Relaxed structures from a DFT study of Al(CH3CH(CH2)CH3)(iPr-amd) adsorbed on Al/Co-terminated CoAl(110)

They can include metastable forms and reference structures, such as a clean host or a free molecule. Learned potentials proposed many of the starting structures, and made any amorphous part.

A slab (Al57C12Co56H26N2), relaxed in rev-vdW-DF2 with the first 56 atoms held:
153
Lattice="13.9062 0 0 -4.6354 11.472 0 0 0 25" pbc="T T F"
Al 0 0 6
Al 6.953 0 6
Co 4.635 0.819 6
Co 11.589 0.819 6
Al 2.318 1.639 6
Al 9.271 1.639 6
Co 0 2.458 6
Co 6.953 2.458 6
Al 4.635 3.278 6
Al 11.589 3.278 6
Co 2.318 4.097 6
Co 9.271 4.097 6
Al 0 4.917 6
Al 6.953 4.917 6
Co -2.318 5.736 6
Co 4.635 5.736 6
Al 2.318 6.555 6
Al 9.271 6.555 6
Co 0 7.375 6
Co 6.953 7.375 6
Al -2.318 8.194 6
Al 4.635 8.194 6
Co 2.318 9.014 6
Co 9.271 9.014 6
Al 0 9.833 6
Al 6.953 9.833 6
Co -2.318 10.653 6
Co 4.635 10.653 6
Al 3.477 0 8.007
Al 10.43 0 8.007
Co 1.159 0.819 8.007
Co 8.112 0.819 8.007
Al 5.794 1.639 8.007
Al 12.747 1.639 8.007
Co 3.477 2.458 8.007
Co 10.43 2.458 8.007
Al 1.159 3.278 8.007
Al 8.112 3.278 8.007
Co -1.159 4.097 8.007
Co 5.794 4.097 8.007
Al 3.477 4.917 8.007
Al 10.43 4.917 8.007
Co 1.159 5.736 8.007
Co 8.112 5.736 8.007
Al -1.159 6.555 8.007
Al 5.794 6.555 8.007
Co 3.477 7.375 8.007
Co 10.43 7.375 8.007
Al 1.159 8.194 8.007
Al 8.112 8.194 8.007
Co -1.159 9.014 8.007
Co 5.794 9.014 8.007
Al -3.477 9.833 8.007
Al 3.477 9.833 8.007
Co 1.159 10.653 8.007
Co 8.112 10.653 8.007
Al 6.954 -0.001 10.015
Co 4.639 0.821 9.989
Co 11.597 0.811 10.004
Al 2.321 1.641 10.011
Al 9.265 1.64 10.014
Co 0.005 2.454 9.987
Co 6.952 2.457 9.996
Al 4.636 3.277 10.017
Al 11.589 3.285 10.011
Co 2.32 4.095 9.993
Co 9.269 4.094 9.992
Al 0.003 4.917 10.014
Al 6.953 4.913 10.014
Co -2.317 5.739 9.992
Co 4.634 5.734 9.988
Al 9.27 6.547 10.01
Al 2.317 6.552 10.014
Co 0.003 7.379 9.995
Co 6.947 7.384 9.992
Al -2.31 8.192 10.013
Al 4.633 8.193 10.022
Co 2.317 9.012 9.99
Co 9.256 9.025 9.995
Al 0.002 9.834 10.015
Co 4.642 10.644 9.997
Co -2.318 10.656 9.98
Al 6.962 9.846 10.059
Al 9.256 11.466 10.052
Co 8.105 0.818 11.945
Co 3.477 2.456 11.94
Co 10.435 2.456 11.93
Co -1.151 4.112 11.939
Co 5.798 4.089 11.94
Co 1.164 5.727 11.943
Co 8.109 5.725 11.94
Co 3.466 7.362 11.937
Co 10.429 7.364 11.93
Co 1.153 10.658 11.938
Co 1.161 0.797 11.976
Co -1.141 9.019 11.955
Co 5.79 9.011 11.975
Al -3.452 9.81 12.007
Al 3.472 0.019 12.092
Al 10.404 0.026 12.071
Al 5.797 1.637 12.135
Al 12.768 1.673 12.071
Al 1.165 3.256 12.122
Al 8.117 3.271 12.14
Al 3.475 4.91 12.131
Al 10.423 4.914 12.116
Al 5.789 6.529 12.092
Al -1.152 6.561 12.115
Al 1.167 8.186 12.131
Al 8.129 8.159 12.055
Al 3.454 9.832 12.108
Co 8.107 10.665 12.177
H 5.848 9.192 13.892
H -1.53 9.604 14.066
Al 0.588 0.086 14.188
H -0.991 3.963 14.331
N 8.023 10.731 14.492
H 8.308 8.698 14.561
C 6.225 8.948 14.921
H 10.284 0.987 14.968
H 10.53 8.265 15.034
H 11.427 3.34 15.078
H 6.157 7.859 15.055
C 7.666 9.418 15.103
C 12.303 0.406 15.194
N 13.29 1.278 15.207
H 1.314 3.181 15.173
C -1.727 9.697 15.18
C -1.449 3.654 15.292
H 2.72 0.367 15.408
H -1.802 7.531 15.389
H 0.207 10.671 15.448
C -2.579 10.95 15.426
C -2.436 8.41 15.591
H 0.26 8.9 15.624
H 5.508 9.421 15.608
C 10.955 0.656 15.787
C -0.345 9.798 15.83
C -0.619 2.549 15.947
H -1.478 4.54 15.946
C 0.83 2.991 16.145
H 5.877 11.228 16.221
H 10.98 1.45 16.543
H -2.985 10.91 16.457
C 8.066 9.338 16.583
H 1.412 2.225 16.677
H 0.866 3.924 16.726
H -2.669 8.422 16.67
H 9.108 9.649 16.725
H 12.853 2.34 16.943
H 7.969 8.3 16.934
H -0.441 9.906 16.924
H 7.424 9.965 17.219

A slab (Al57C12Co56H26N2), relaxed in rev-vdW-DF2 with the first 56 atoms held:
153
Lattice="13.9062 0 0 -4.6354 11.472 0 0 0 25" pbc="T T F"
Al 0 0 6
Al 6.953 0 6
Co 4.635 0.819 6
Co 11.589 0.819 6
Al 2.318 1.639 6
Al 9.271 1.639 6
Co 0 2.458 6
Co 6.953 2.458 6
Al 4.635 3.278 6
Al 11.589 3.278 6
Co 2.318 4.097 6
Co 9.271 4.097 6
Al 0 4.917 6
Al 6.953 4.917 6
Co -2.318 5.736 6
Co 4.635 5.736 6
Al 2.318 6.555 6
Al 9.271 6.555 6
Co 0 7.375 6
Co 6.953 7.375 6
Al -2.318 8.194 6
Al 4.635 8.194 6
Co 2.318 9.014 6
Co 9.271 9.014 6
Al 0 9.833 6
Al 6.953 9.833 6
Co -2.318 10.653 6
Co 4.635 10.653 6
Al 3.477 0 8.007
Al 10.43 0 8.007
Co 1.159 0.819 8.007
Co 8.112 0.819 8.007
Al 5.794 1.639 8.007
Al 12.747 1.639 8.007
Co 3.477 2.458 8.007
Co 10.43 2.458 8.007
Al 1.159 3.278 8.007
Al 8.112 3.278 8.007
Co -1.159 4.097 8.007
Co 5.794 4.097 8.007
Al 3.477 4.917 8.007
Al 10.43 4.917 8.007
Co 1.159 5.736 8.007
Co 8.112 5.736 8.007
Al -1.159 6.555 8.007
Al 5.794 6.555 8.007
Co 3.477 7.375 8.007
Co 10.43 7.375 8.007
Al 1.159 8.194 8.007
Al 8.112 8.194 8.007
Co -1.159 9.014 8.007
Co 5.794 9.014 8.007
Al -3.477 9.833 8.007
Al 3.477 9.833 8.007
Co 1.159 10.653 8.007
Co 8.112 10.653 8.007
Co 4.63 0.823 9.986
Co 11.593 0.82 9.991
Al 2.317 1.639 10.019
Al 9.274 1.636 10.015
Co -0.003 2.457 9.993
Co 6.956 2.456 9.986
Al 4.635 3.28 10.011
Al 11.586 3.276 10.013
Co 2.314 4.103 10.002
Co 9.271 4.098 9.991
Al -0.001 4.915 10.026
Al 6.953 4.914 10.009
Co 4.63 5.739 9.98
Co 11.586 5.734 9.992
Al 2.313 6.554 10.021
Al 9.27 6.555 10.016
Co 0.002 7.368 10
Co 6.954 7.374 9.989
Al -2.318 8.195 10.018
Al 4.638 8.202 10.013
Co 2.333 9.019 10.005
Co 9.273 9.012 9.994
Al 0.003 9.833 10.008
Al 6.954 9.835 10.014
Co 4.624 10.644 10.02
Co -2.316 10.653 9.996
Al -4.634 11.47 10.017
Al 2.319 11.47 10.017
Co 1.157 0.812 11.943
Co 8.114 0.815 11.94
Co 3.478 2.473 11.942
Co 10.433 2.463 11.942
Co -1.176 4.086 11.939
Co 5.8 4.091 11.927
Co 8.098 5.738 11.937
Co 10.426 7.373 11.943
Co -1.144 9.016 11.939
Co 5.8 9.017 11.931
Co 8.119 10.647 11.943
Co 1.156 10.651 11.925
Co 1.16 5.731 11.982
Co 3.494 7.386 11.957
Al 3.479 0.007 12.129
Al 10.44 0.003 12.095
Al 5.786 1.641 12.09
Al 12.745 1.631 12.135
Al 1.157 3.263 12.105
Al 8.115 3.278 12.114
Al 3.501 4.937 12.119
Al 10.418 4.918 12.135
Al 5.771 6.55 12.084
Al -1.172 6.558 12.097
Al 1.187 8.207 12.085
Al 8.112 8.194 12.119
Al -3.468 9.828 12.134
Al 3.477 9.834 12.41
H 1.168 5.745 13.975
H 7.785 0.91 14.342
Al 3.511 7.639 14.297
H 1.534 10.39 14.512
H 6.595 6.153 14.565
N 3.458 9.675 14.605
H 9.966 0.135 15.019
H 0.25 7.814 15.042
C 1.199 5.837 15.118
H -0.893 6.461 15.176
C 4.694 9.577 15.242
C 2.387 10.521 15.211
C 7.318 0.548 15.278
H 1.654 3.713 15.322
H -0.091 4.082 15.291
N 5.091 8.327 15.299
H 6.373 1.098 15.404
H 7.193 8.438 15.422
H 3.296 5.485 15.507
C 2.588 6.34 15.505
C 0.097 6.821 15.499
C 0.891 4.438 15.647
C 6.552 6.391 15.639
H 6.569 10.517 15.7
C 5.497 10.757 15.695
C 6.36 7.882 15.896
H 7.975 0.814 16.118
H 5.731 5.811 16.09
H 7.5 6.051 16.08
H 2.576 6.716 16.546
H 1.7 8.93 16.544
H 0.067 6.952 16.594
C 1.978 9.991 16.586
H 5.208 11.074 16.709
H 0.877 4.442 16.75
H 1.114 10.558 16.965
H 2.798 10.105 17.314
C 6.361 8.143 17.408
H 6.271 9.208 17.656
H 7.297 7.771 17.847
H 5.522 7.606 17.877

A slab (Al57C12Co56H26N2), relaxed in rev-vdW-DF2 with the first 56 atoms held:
153
Lattice="13.9062 0 0 -4.6354 11.472 0 0 0 25" pbc="T T F"
Al 0 0 6
Al 6.953 0 6
Co 4.635 0.819 6
Co 11.589 0.819 6
Al 2.318 1.639 6
Al 9.271 1.639 6
Co 0 2.458 6
Co 6.953 2.458 6
Al 4.635 3.278 6
Al 11.589 3.278 6
Co 2.318 4.097 6
Co 9.271 4.097 6
Al 0 4.917 6
Al 6.953 4.917 6
Co -2.318 5.736 6
Co 4.635 5.736 6
Al 2.318 6.555 6
Al 9.271 6.555 6
Co 0 7.375 6
Co 6.953 7.375 6
Al -2.318 8.194 6
Al 4.635 8.194 6
Co 2.318 9.014 6
Co 9.271 9.014 6
Al 0 9.833 6
Al 6.953 9.833 6
Co -2.318 10.653 6
Co 4.635 10.653 6
Al 3.477 0 8.007
Al 10.43 0 8.007
Co 1.159 0.819 8.007
Co 8.112 0.819 8.007
Al 5.794 1.639 8.007
Al 12.747 1.639 8.007
Co 3.477 2.458 8.007
Co 10.43 2.458 8.007
Al 1.159 3.278 8.007
Al 8.112 3.278 8.007
Co -1.159 4.097 8.007
Co 5.794 4.097 8.007
Al 3.477 4.917 8.007
Al 10.43 4.917 8.007
Co 1.159 5.736 8.007
Co 8.112 5.736 8.007
Al -1.159 6.555 8.007
Al 5.794 6.555 8.007
Co 3.477 7.375 8.007
Co 10.43 7.375 8.007
Al 1.159 8.194 8.007
Al 8.112 8.194 8.007
Co -1.159 9.014 8.007
Co 5.794 9.014 8.007
Al -3.477 9.833 8.007
Al 3.477 9.833 8.007
Co 1.159 10.653 8.007
Co 8.112 10.653 8.007
Al 0.015 0.006 9.999
Co 4.633 0.819 9.989
Co 11.579 0.809 10.013
Al 2.322 1.642 10.015
Al 9.281 1.642 10.032
Co 0.007 2.467 9.979
Co 6.951 2.452 9.99
Al 4.63 3.28 10.012
Al 11.582 3.269 10.046
Co 2.316 4.099 9.992
Co 9.285 4.082 10.003
Al 0.001 4.921 10.013
Al 6.946 4.921 10.014
Co -2.313 5.728 9.991
Co 4.631 5.741 9.996
Al 2.316 6.557 10.019
Al 9.274 6.555 10.006
Co -0.001 7.377 9.994
Co 6.948 7.376 9.994
Al -2.317 8.193 10.012
Al 4.635 8.2 10.024
Co 2.313 9.012 9.992
Co 9.269 9.022 9.987
Al -0.005 9.832 10.015
Al 6.942 9.823 10.009
Co -2.318 10.656 9.996
Co 4.642 10.67 10.025
Al 2.307 11.464 10.007
Co 1.172 0.825 11.943
Co 8.063 0.837 11.919
Co 3.471 2.465 11.941
Co -1.134 4.109 11.947
Co 5.766 4.107 11.938
Co 1.15 5.742 11.943
Co 8.112 5.762 11.931
Co 3.472 7.379 11.947
Co 10.433 7.371 11.926
Co -1.173 9.018 11.942
Co 1.142 10.646 11.938
Co 8.119 10.653 11.936
Al 12.782 1.645 12.007
Co 5.791 9.033 11.965
Al 5.764 1.647 12.109
Co 10.348 2.45 12.084
Al 1.171 3.29 12.125
Al 8.062 3.332 12.056
Al 3.463 4.925 12.135
Al 10.43 4.924 12.102
Al -1.162 6.565 12.138
Al 5.791 6.566 12.137
Al 1.147 8.195 12.138
Al 8.122 8.208 12.08
Al -3.494 9.826 12.121
Al 3.465 9.826 12.094
Al -1.159 11.471 12.128
Al 10.478 0.011 12.216
H 8.239 0.81 13.763
N 10.288 1.315 13.848
Al 7.811 10.638 14.174
H 1.12 0.907 14.508
H 8.335 7.613 14.507
C 8.984 1.094 14.572
C 11.315 1.789 14.686
H 8.323 3.188 14.709
H 10.394 3.728 14.834
H 12.158 3.757 14.874
H 4.763 10.454 14.919
N 12.304 0.976 14.998
H -3.534 8.893 15.12
C 11.27 3.2 15.218
C 8.358 2.27 15.316
C 8.419 7.996 15.549
C 4.45 11.347 15.484
C 0.806 0.736 15.553
H 7.32 2.007 15.568
H 6.552 9.086 15.65
H -0.345 2.532 15.679
H 10.458 7.239 15.738
C 7.637 9.315 15.656
H -3.909 11.122 15.728
C 9.908 8.189 15.83
C -0.499 1.458 15.874
H 3.47 11.132 15.938
H 1.608 1.112 16.205
H 6.772 6.716 16.195
H 9.81 0.047 16.297
H 8.886 2.489 16.256
H 11.265 3.221 16.319
H 8.377 5.954 16.328
C 7.828 6.903 16.445
H 7.833 9.779 16.641
H 10.066 8.578 16.852
C 13.03 1.262 17.348
H 7.879 7.198 17.507
H 12.952 0.192 17.586
H 12.073 1.738 17.599
H -0.098 1.7 17.99

A slab (Al57C12Co56H26N2), relaxed in rev-vdW-DF2 with the first 56 atoms held:
153
Lattice="13.9062 0 0 -4.6354 11.472 0 0 0 25" pbc="T T F"
Al 0 0 6
Al 6.953 0 6
Co 4.635 0.819 6
Co 11.589 0.819 6
Al 2.318 1.639 6
Al 9.271 1.639 6
Co 0 2.458 6
Co 6.953 2.458 6
Al 4.635 3.278 6
Al 11.589 3.278 6
Co 2.318 4.097 6
Co 9.271 4.097 6
Al 0 4.917 6
Al 6.953 4.917 6
Co -2.318 5.736 6
Co 4.635 5.736 6
Al 2.318 6.555 6
Al 9.271 6.555 6
Co 0 7.375 6
Co 6.953 7.375 6
Al -2.318 8.194 6
Al 4.635 8.194 6
Co 2.318 9.014 6
Co 9.271 9.014 6
Al 0 9.833 6
Al 6.953 9.833 6
Co -2.318 10.653 6
Co 4.635 10.653 6
Al 3.477 0 8.007
Al 10.43 0 8.007
Co 1.159 0.819 8.007
Co 8.112 0.819 8.007
Al 5.794 1.639 8.007
Al 12.747 1.639 8.007
Co 3.477 2.458 8.007
Co 10.43 2.458 8.007
Al 1.159 3.278 8.007
Al 8.112 3.278 8.007
Co -1.159 4.097 8.007
Co 5.794 4.097 8.007
Al 3.477 4.917 8.007
Al 10.43 4.917 8.007
Co 1.159 5.736 8.007
Co 8.112 5.736 8.007
Al -1.159 6.555 8.007
Al 5.794 6.555 8.007
Co 3.477 7.375 8.007
Co 10.43 7.375 8.007
Al 1.159 8.194 8.007
Al 8.112 8.194 8.007
Co -1.159 9.014 8.007
Co 5.794 9.014 8.007
Al -3.477 9.833 8.007
Al 3.477 9.833 8.007
Co 1.159 10.653 8.007
Co 8.112 10.653 8.007
Al -0.002 0.002 10.004
Co 4.635 0.822 9.993
Co 11.585 0.823 9.995
Al 2.315 1.638 10.022
Al 9.269 1.639 10.017
Co 0.01 2.471 10.008
Co 6.952 2.46 9.991
Al 4.632 3.28 10.014
Al 11.587 3.276 10.017
Co 2.305 4.085 10.022
Co 9.274 4.095 9.999
Al 0.006 4.917 10.012
Al 6.957 4.919 10.016
Co 4.64 5.738 9.991
Co 11.588 5.732 9.985
Al 2.318 6.552 10.018
Al 9.269 6.556 10.011
Co 0.001 7.375 9.992
Co 6.953 7.376 9.997
Al -2.321 8.194 10.011
Al 4.636 8.195 10.014
Co 2.32 9.012 9.994
Co 9.267 9.018 9.991
Al 0.003 9.832 10.013
Al 6.954 9.834 10.02
Co -2.315 10.648 9.985
Co 4.633 10.652 9.992
Al 2.317 11.471 10.015
Co 1.147 0.801 11.92
Co 8.11 0.817 11.938
Co 10.423 2.457 11.949
Co 5.798 4.102 11.934
Co 1.151 5.721 11.941
Co 8.126 5.742 11.944
Co 3.483 7.381 11.94
Co 10.416 7.375 11.926
Co -1.155 9.007 11.933
Co 5.79 9.009 11.942
Co 1.158 10.651 11.942
Co 8.122 10.67 11.943
Co 3.469 2.462 11.95
Co -1.148 4.12 11.962
Al 5.799 1.637 12.109
Al 12.757 1.664 12.095
Al 8.105 3.286 12.119
Al 3.476 4.931 12.084
Al 10.452 4.922 12.13
Al -1.171 6.548 12.089
Al 5.804 6.554 12.135
Al 1.164 8.188 12.119
Al 8.11 8.207 12.138
Al -3.477 9.827 12.122
Al 3.474 9.834 12.134
Al -1.163 11.46 12.1
Al 5.799 11.459 12.101
Al 1.133 3.243 12.405
H 3.55 2.526 14.166
H 10.413 2.196 14.287
Al -0.841 4.19 14.311
H -1.547 7.274 14.409
N 0.967 3.292 14.628
H 2.403 4.756 14.727
H 1.767 0.688 14.837
H 0.828 6.815 15.09
H 12.049 0.491 15.188
C 0.309 2.197 15.184
N 12.92 2.411 15.204
C 3.428 2.935 15.193
C 2.189 3.825 15.291
C 10.527 2.009 15.374
H 4.331 3.524 15.411
C -1.321 7.001 15.468
H 0.306 8.457 15.525
H 0.276 0.091 15.614
C 0.989 0.925 15.579
H 11.252 5.304 15.601
C -1.561 5.498 15.639
H 9.747 1.29 15.662
C 11.913 1.465 15.7
C 0.133 7.388 15.729
H 3.397 2.084 15.888
H 10.347 2.96 15.901
H 10.581 7.618 16.071
H -2.114 8.926 16.14
C -2.276 7.848 16.315
H 1.472 1.016 16.565
C 1.913 4.211 16.747
H -1.246 5.181 16.654
H 1.05 4.884 16.825
H 0.405 7.197 16.782
C 12.056 1.274 17.215
H 2.789 4.723 17.171
H 1.715 3.32 17.364
H -2.124 7.649 17.389
H 13.028 0.848 17.494
H 11.27 0.596 17.58
H 11.942 2.242 17.726
